Relaxed structures: Cmcm Zr3AlN(001) on Pa-3 PtP2(110)

5 cells of Zr3AlN(001) on 2 of PtP2(110), with [5-10] along [1-11]; the film is strained by −0.9% and −3.9% in the plane and +2.1% along its normal. The learned potential PET-MAD placed the film on the substrate, for up to three pairs of terminations. DFT then relaxed up to 6 Å on each side of the interface, with the rest of the substrate held and the rest of the film rigid, and the same atoms of each slab alone.

The interface (15 Al, 15 N, 88 P, 44 Pt and 45 Zr atoms), relaxed in r2SCAN+rVV10:
207
Lattice="5.7128 8.0792 0 -5.7128 8.0792 0 0 0 48" pbc="T T F"
P -2.155 8.994 6.579
P 3.558 8.994 6.579
P 2.208 4.768 7.291
P 2.208 12.847 7.291
Pt -0.107 0.213 7.546
P -2.124 3.024 7.521
Pt -0.107 8.292 7.546
P -2.124 11.103 7.521
Pt 0.047 3.969 7.578
Pt 0.047 12.048 7.578
P -3.516 8.157 8.182
P 2.197 8.157 8.182
P -0.633 6.109 8.355
P -0.633 14.188 8.355
Pt -2.838 6.041 9.309
Pt 2.874 6.041 9.309
P -0.654 1.165 9.53
P 0.661 2.872 9.46
P -0.654 9.244 9.53
P 0.661 10.951 9.46
Pt -2.871 10.087 9.557
Pt 2.842 10.087 9.557
P 0.617 6.07 10.2
P 0.617 14.149 10.2
P -2.233 4.07 10.547
P -2.233 12.15 10.547
Pt -0.002 4.056 11.422
P -2.236 7.157 11.407
P 3.477 7.157 11.407
Pt -0.001 8.055 11.448
Pt -0.002 12.135 11.422
Pt -0.001 16.134 11.448
P -3.496 8.92 11.482
P 2.217 8.92 11.482
P 2.228 4.04 12.325
P 2.228 12.119 12.325
P -0.628 2.02 12.569
P -0.628 10.099 12.569
P -0.628 5.171 13.457
Pt -2.856 6.059 13.457
Pt 2.856 6.059 13.457
P 0.628 6.947 13.457
Pt -2.856 10.099 13.457
Pt 2.856 10.099 13.457
P -0.628 13.251 13.457
P 0.628 15.027 13.457
P 0.628 2.02 14.344
P 0.628 10.099 14.344
P -2.229 8.079 14.588
P 3.484 8.079 14.588
Pt 0 0 15.476
P -2.229 3.152 15.476
Pt 0 4.04 15.476
P -3.484 4.928 15.476
P 2.228 4.928 15.476
Pt 0 8.079 15.476
P -2.229 11.231 15.476
Pt 0 12.119 15.476
P -3.484 8.079 16.364
P 2.228 8.079 16.364
P -0.628 6.059 16.608
P -0.628 14.139 16.608
P -0.628 1.132 17.496
P 0.628 2.908 17.496
Pt -2.856 6.059 17.496
Pt 2.856 6.059 17.496
P -0.628 9.211 17.496
Pt -2.856 10.099 17.496
Pt 2.856 10.099 17.496
P 0.628 10.987 17.496
P 0.628 6.059 18.384
P 0.628 14.139 18.384
P -2.228 4.04 18.628
P -2.228 12.119 18.628
Pt 0 0 19.516
Pt 0 4.04 19.516
P -2.228 7.191 19.516
P 3.484 7.191 19.516
Pt 0 8.079 19.516
P -3.484 8.967 19.516
P 2.228 8.967 19.516
Pt 0 12.119 19.516
P 2.228 4.04 20.404
P 2.228 12.119 20.404
P -0.628 2.02 20.648
P -0.628 10.099 20.648
P -0.628 5.171 21.536
Pt -2.856 6.059 21.536
Pt 2.856 6.059 21.536
P 0.628 6.947 21.536
Pt -2.856 10.099 21.536
Pt 2.856 10.099 21.536
P -0.628 13.251 21.536
P 0.628 15.027 21.536
P 0.628 2.02 22.424
P 0.628 10.099 22.424
P -2.229 8.079 22.668
P 3.484 8.079 22.668
Pt 0.005 4.038 23.549
P 2.228 4.915 23.544
Pt -0.007 8.085 23.549
Pt 0.002 12.121 23.55
Pt 0.004 0.009 23.561
P -2.217 3.154 23.556
P -2.228 11.225 23.573
P 2.226 13 23.559
P 2.227 8.098 24.42
P -3.49 8.082 24.455
P -0.644 6.046 24.66
P -0.594 14.139 24.695
Pt 2.881 6.07 25.516
P -0.615 1.167 25.605
P 0.632 2.942 25.623
Pt -2.873 6.03 25.583
P -0.646 9.236 25.578
Pt -2.861 10.105 25.608
Pt 2.859 10.11 25.559
P 0.623 11 25.564
P 0.658 6.108 26.392
P 0.644 14.142 26.52
P -2.209 12.113 26.803
P -2.197 4.025 26.862
P -2.195 7.135 27.526
P 3.497 7.239 27.469
P 2.204 8.937 27.512
Pt 0.038 4.205 27.642
Pt -0.007 8.072 27.556
Pt 5.677 8.101 27.614
Pt -0.007 12.105 27.596
P -3.421 8.985 27.738
P 2.205 4.408 28.619
P 2.036 11.435 28.687
Al 0.645 6.361 29.477
Al 0.617 2.661 29.6
Al 0.703 9.287 29.626
Zr 3.793 9.448 29.58
Zr -1.785 10.863 29.62
Zr -1.79 4.723 29.734
Zr 3.959 6.186 29.724
Al 0.676 12.996 29.84
Al -4.966 7.8 29.886
Zr -1.842 7.844 29.907
Zr 2.004 4.568 31.57
Zr 2.011 11.072 31.554
Zr 2.016 7.816 31.702
Zr -3.674 9.452 31.821
Zr -3.671 6.236 31.858
N -2.203 4.586 32.013
N 3.476 6.187 31.982
N 3.484 9.444 31.957
N -2.201 11.068 31.964
N -2.184 7.836 32.144
Zr -0.732 2.953 32.254
Zr -0.701 6.196 32.318
Zr -0.708 9.465 32.32
Zr -0.753 12.668 32.337
Zr 4.922 7.831 32.361
Al 0.647 1.368 34.307
Zr -2.65 4.575 34.299
Al 0.673 4.56 34.26
Zr 3.018 6.195 34.29
Zr -2.661 7.83 34.346
Al 0.671 7.827 34.307
Zr 3.037 9.447 34.288
Zr -2.659 11.064 34.305
Al 0.686 11.076 34.279
Al 0.646 14.277 34.326
Zr -0.74 2.975 36.227
Zr -0.74 6.206 36.227
Zr 4.973 7.822 36.227
Zr -0.74 9.438 36.227
Zr -0.74 12.67 36.227
N -2.207 4.59 36.58
N 3.506 6.206 36.58
N -2.207 7.822 36.58
N 3.506 9.438 36.58
N -2.207 11.054 36.58
Zr 2.031 4.589 36.938
Zr -3.682 6.205 36.938
Zr 2.031 7.821 36.938
Zr -3.682 9.437 36.938
Zr 2.031 11.052 36.938
Zr -1.72 4.59 38.846
Zr 3.992 6.206 38.846
Zr -1.72 7.822 38.846
Zr 3.993 9.438 38.846
Zr -1.72 11.053 38.846
Al 0.652 2.974 38.889
Al 0.652 6.206 38.889
Al -5.061 7.822 38.889
Al 0.652 9.438 38.889
Al 0.652 12.669 38.889
Zr 2.105 4.593 40.775
Zr -3.607 6.209 40.775
Zr 2.105 7.825 40.775
Zr -3.607 9.441 40.775
Zr 2.105 11.056 40.775
N -2.11 4.591 41.212
N 3.603 6.207 41.212
N -2.11 7.823 41.212
N 3.603 9.438 41.212
N -2.11 11.054 41.212
Zr -0.713 2.972 41.435
Zr -0.713 6.204 41.435
Zr 5 7.819 41.435
Zr -0.713 9.435 41.435
Zr -0.713 12.667 41.435

The strained slab of Cmcm Zr3AlN(001) alone (15 Al, 15 N and 45 Zr atoms), relaxed in r2SCAN+rVV10:
75
Lattice="5.7128 8.0792 0 -5.7128 8.0792 0 0 0 25.6" pbc="T T F"
Al 0.649 2.999 6.914
Al 0.649 6.231 6.914
Al -5.064 7.847 6.914
Al 0.649 9.463 6.914
Al 0.649 12.694 6.914
Zr -1.759 4.616 7.109
Zr 3.954 6.231 7.108
Zr -1.759 7.847 7.109
Zr 3.954 9.463 7.108
Zr -1.759 11.079 7.109
Zr 2.03 4.615 8.925
Zr -3.683 6.231 8.925
Zr 2.03 7.847 8.925
Zr -3.683 9.463 8.925
Zr 2.03 11.079 8.925
N -2.185 4.616 9.304
N 3.528 6.231 9.304
N -2.185 7.847 9.304
N 3.528 9.463 9.304
N -2.185 11.079 9.304
Zr -0.718 3 9.653
Zr -0.718 6.231 9.653
Zr 4.994 7.847 9.653
Zr -0.718 9.463 9.653
Zr -0.718 12.695 9.653
Al 0.712 1.383 11.568
Zr -2.644 4.615 11.566
Al 0.712 4.615 11.568
Zr 3.069 6.231 11.566
Zr -2.644 7.847 11.566
Al 0.712 7.847 11.568
Zr 3.069 9.463 11.566
Zr -2.644 11.078 11.566
Al 0.712 11.079 11.568
Al 0.712 14.31 11.568
Zr -0.716 2.999 13.488
Zr -0.716 6.231 13.488
Zr 4.997 7.847 13.488
Zr -0.716 9.463 13.488
Zr -0.716 12.694 13.488
N -2.183 4.615 13.841
N 3.53 6.231 13.841
N -2.183 7.847 13.841
N 3.53 9.463 13.841
N -2.183 11.079 13.841
Zr 2.055 4.614 14.199
Zr -3.658 6.23 14.199
Zr 2.055 7.846 14.199
Zr -3.658 9.462 14.199
Zr 2.055 11.077 14.199
Zr -1.696 4.615 16.107
Zr 4.017 6.231 16.107
Zr -1.696 7.847 16.107
Zr 4.017 9.462 16.107
Zr -1.696 11.078 16.107
Al 0.676 2.999 16.15
Al 0.676 6.231 16.15
Al -5.036 7.847 16.15
Al 0.676 9.462 16.15
Al 0.676 12.694 16.15
Zr 2.129 4.618 18.036
Zr -3.583 6.234 18.036
Zr 2.129 7.849 18.036
Zr -3.583 9.465 18.036
Zr 2.129 11.081 18.036
N -2.086 4.616 18.474
N 3.627 6.232 18.474
N -2.086 7.848 18.474
N 3.627 9.463 18.474
N -2.086 11.079 18.474
Zr -0.689 2.997 18.696
Zr -0.689 6.229 18.696
Zr 5.024 7.844 18.696
Zr -0.689 9.46 18.696
Zr -0.689 12.692 18.696

The interface (15 Al, 15 N, 88 P, 44 Pt and 45 Zr atoms), relaxed in r2SCAN+rVV10:
207
Lattice="5.7128 8.0792 0 -5.7128 8.0792 0 0 0 50.4" pbc="T T F"
P -2.155 8.994 7.647
P 3.558 8.994 7.647
P 2.208 4.768 8.359
P 2.208 12.847 8.359
Pt -0.107 0.213 8.614
P -2.124 3.024 8.589
Pt 0.047 3.969 8.646
Pt -0.107 8.292 8.614
P -2.124 11.103 8.589
Pt 0.047 12.048 8.646
P -3.516 8.157 9.25
P 2.197 8.157 9.25
P -0.633 6.109 9.423
P -0.633 14.188 9.423
Pt -2.838 6.041 10.377
Pt 2.874 6.041 10.377
P 0.661 2.872 10.528
P 0.661 10.951 10.528
P -0.654 1.165 10.598
P -0.654 9.244 10.598
Pt -2.871 10.087 10.625
Pt 2.842 10.087 10.625
P 0.617 6.07 11.268
P 0.617 14.149 11.268
P -2.233 4.07 11.615
P -2.233 12.15 11.615
Pt -0.002 4.056 12.49
P -2.236 7.157 12.475
P 3.477 7.157 12.475
Pt -0.001 8.055 12.516
Pt -0.002 12.135 12.49
Pt -0.001 16.134 12.516
P -3.496 8.92 12.55
P 2.217 8.92 12.55
P 2.228 4.04 13.393
P 2.228 12.119 13.393
P -0.628 2.02 13.636
P -0.628 10.099 13.636
P -0.628 5.171 14.524
Pt -2.856 6.059 14.524
Pt 2.856 6.059 14.524
P 0.628 6.947 14.524
Pt -2.856 10.099 14.524
Pt 2.856 10.099 14.524
P -0.628 13.251 14.524
P 0.628 15.027 14.524
P 0.628 2.02 15.412
P 0.628 10.099 15.412
P -2.229 8.079 15.656
P 3.484 8.079 15.656
Pt 0 0 16.544
P -2.229 3.152 16.544
Pt 0 4.04 16.544
P -3.484 4.928 16.544
P 2.228 4.928 16.544
Pt 0 8.079 16.544
P -2.229 11.231 16.544
Pt 0 12.119 16.544
P -3.484 8.079 17.432
P 2.228 8.079 17.432
P -0.628 6.059 17.676
P -0.628 14.139 17.676
P -0.628 1.132 18.564
P 0.628 2.908 18.564
Pt -2.856 6.059 18.564
Pt 2.856 6.059 18.564
P -0.628 9.211 18.564
Pt -2.856 10.099 18.564
Pt 2.856 10.099 18.564
P 0.628 10.987 18.564
P 0.628 6.059 19.452
P 0.628 14.139 19.452
P -2.228 4.04 19.696
P -2.228 12.119 19.696
Pt 0 0 20.584
Pt 0 4.04 20.584
P -2.228 7.191 20.584
P 3.484 7.191 20.584
Pt 0 8.079 20.584
P -3.484 8.967 20.584
P 2.228 8.967 20.584
Pt 0 12.119 20.584
P 2.228 4.04 21.472
P 2.228 12.119 21.472
P -0.628 2.02 21.716
P -0.628 10.099 21.716
P -0.628 5.171 22.604
Pt -2.856 6.059 22.604
Pt 2.856 6.059 22.604
P 0.628 6.947 22.604
Pt -2.856 10.099 22.604
Pt 2.856 10.099 22.604
P -0.628 13.251 22.604
P 0.628 15.027 22.604
P 0.628 2.02 23.492
P 0.628 10.099 23.492
P -2.229 8.079 23.735
P 3.484 8.079 23.735
Pt 0.001 0.007 24.609
Pt 0.004 4.044 24.615
P 2.232 4.922 24.623
Pt 0.001 8.082 24.63
P -2.219 11.22 24.633
P 3.488 11.221 24.64
Pt 0.006 12.107 24.614
P 2.23 13.002 24.631
P -3.484 8.094 25.51
P 2.229 8.074 25.516
P -0.614 14.127 25.743
P -0.62 6.07 25.758
P -0.637 1.15 26.624
P 0.621 2.918 26.617
Pt 2.868 6.043 26.631
Pt -2.856 6.069 26.635
P 0.654 10.976 26.642
P -0.624 9.226 26.699
Pt -2.865 10.114 26.665
Pt 2.864 10.084 26.66
P 0.652 6.102 27.535
P 0.649 14.157 27.543
P -2.191 4.001 27.839
P -2.193 12.11 27.869
Pt -0.004 4.108 28.557
P 3.552 7.102 28.62
P -2.294 7.288 28.642
Pt 0.043 12.171 28.585
Pt -0.009 16.14 28.552
Pt -0.018 8.076 28.664
P -3.57 9.009 28.712
P 2.267 8.881 28.796
P 2.051 3.964 29.538
P 2.16 12.216 29.533
Zr -1.57 2.943 30.709
Zr -1.767 9.485 30.738
Zr -1.62 12.801 30.781
Zr -1.734 6.119 30.875
Zr 3.969 7.88 30.982
Zr 1.161 6.166 31.119
Zr -4.524 7.828 31.139
Zr 1.153 9.514 31.158
N -0.274 7.857 31.304
N -0.261 1.385 31.437
N -0.414 11.054 31.424
N -0.314 4.552 31.514
N -0.283 14.34 31.471
Zr 1.188 2.969 31.712
Zr 1.137 12.684 31.715
Al 2.486 7.833 33.411
Al -3.122 9.282 33.436
Al 2.589 10.931 33.432
Al 2.578 4.726 33.464
Al -3.127 6.362 33.456
Zr -0.659 7.828 33.504
Zr -0.742 1.321 33.589
Zr -0.845 4.622 33.589
Zr -0.862 11.032 33.55
Zr -0.75 14.355 33.599
Zr 1.22 2.981 35.397
Zr 1.211 12.676 35.388
Zr 1.191 6.222 35.485
Zr -4.516 7.83 35.516
Zr 1.192 9.441 35.48
N -0.265 1.366 35.818
N -0.265 4.598 35.818
N -0.265 7.83 35.818
N -0.265 11.061 35.818
N -0.265 14.293 35.818
Zr -1.733 2.983 36.175
Zr -1.733 6.214 36.175
Zr 3.98 7.83 36.175
Zr -1.733 9.446 36.175
Zr -1.733 12.678 36.175
Zr 0.199 1.369 38.111
Al -3.148 4.6 38.091
Zr 0.199 4.601 38.111
Al 2.565 6.216 38.091
Al -3.148 7.832 38.091
Zr 0.199 7.832 38.111
Al 2.565 9.447 38.091
Al -3.148 11.063 38.091
Zr 0.199 11.064 38.111
Zr 0.199 14.296 38.111
Zr -1.752 2.985 40.033
Zr -1.752 6.216 40.033
Zr 3.961 7.832 40.033
Zr -1.752 9.448 40.033
Zr -1.752 12.68 40.033
N -0.281 1.37 40.364
N -0.281 4.601 40.364
N -0.281 7.833 40.364
N -0.281 11.065 40.364
N -0.281 14.296 40.364
Zr 1.212 2.985 40.738
Zr 1.212 6.217 40.738
Zr -4.5 7.833 40.738
Zr 1.212 9.449 40.738
Zr 1.212 12.68 40.738
Zr -0.729 1.369 42.544
Zr -0.729 4.6 42.544
Zr -0.729 7.832 42.544
Zr -0.729 11.064 42.544
Zr -0.729 14.295 42.544
Al 2.553 4.598 42.761
Al -3.159 6.214 42.761
Al 2.553 7.83 42.761
Al -3.159 9.446 42.761
Al 2.553 11.062 42.761

The strained slab of Cmcm Zr3AlN(001) alone (15 Al, 15 N and 45 Zr atoms), relaxed in r2SCAN+rVV10:
75
Lattice="5.7128 8.0792 0 -5.7128 8.0792 0 0 0 25.6" pbc="T T F"
Zr -1.703 2.972 6.904
Zr -1.703 6.203 6.904
Zr 4.01 7.819 6.904
Zr -1.703 9.435 6.904
Zr -1.703 12.666 6.904
N -0.263 1.356 7.141
N -0.263 4.587 7.141
N -0.263 7.819 7.141
N -0.263 11.051 7.141
N -0.263 14.282 7.141
Zr 1.196 2.971 7.589
Zr 1.196 6.203 7.589
Zr -4.517 7.819 7.588
Zr 1.196 9.435 7.589
Zr 1.196 12.666 7.588
Zr -0.69 1.356 9.495
Zr -0.691 4.587 9.495
Al 2.659 4.587 9.477
Al -3.054 6.203 9.477
Zr -0.691 7.819 9.495
Al 2.66 7.819 9.477
Al -3.054 9.435 9.477
Zr -0.691 11.051 9.495
Al 2.659 11.051 9.477
Zr -0.691 14.282 9.495
Zr 1.268 2.971 11.411
Zr 1.268 6.203 11.411
Zr -4.445 7.819 11.411
Zr 1.268 9.435 11.411
Zr 1.268 12.666 11.411
N -0.207 1.355 11.759
N -0.207 4.587 11.759
N -0.207 7.819 11.759
N -0.207 11.05 11.759
N -0.207 14.282 11.759
Zr -1.675 2.972 12.116
Zr -1.675 6.203 12.116
Zr 4.038 7.819 12.116
Zr -1.675 9.435 12.116
Zr -1.675 12.667 12.116
Al -3.09 4.589 14.033
Al 2.623 6.205 14.033
Al -3.09 7.821 14.033
Al 2.623 9.436 14.033
Al -3.09 11.052 14.033
Zr 0.256 1.358 14.052
Zr 0.256 4.59 14.052
Zr 0.256 7.821 14.052
Zr 0.256 11.053 14.052
Zr 0.256 14.285 14.052
Zr -1.694 2.974 15.975
Zr -1.694 6.205 15.975
Zr 4.019 7.821 15.975
Zr -1.694 9.437 15.975
Zr -1.694 12.669 15.975
N -0.223 1.359 16.305
N -0.224 4.59 16.305
N -0.224 7.822 16.305
N -0.224 11.054 16.305
N -0.224 14.285 16.305
Zr 1.27 2.974 16.679
Zr 1.27 6.206 16.679
Zr -4.443 7.822 16.679
Zr 1.27 9.438 16.679
Zr 1.27 12.669 16.679
Zr -0.671 1.358 18.485
Zr -0.671 4.589 18.485
Zr -0.671 7.821 18.485
Zr -0.671 11.053 18.485
Zr -0.671 14.284 18.485
Al 2.611 4.587 18.702
Al -3.102 6.203 18.702
Al 2.611 7.819 18.702
Al -3.102 9.435 18.702
Al 2.611 11.051 18.702
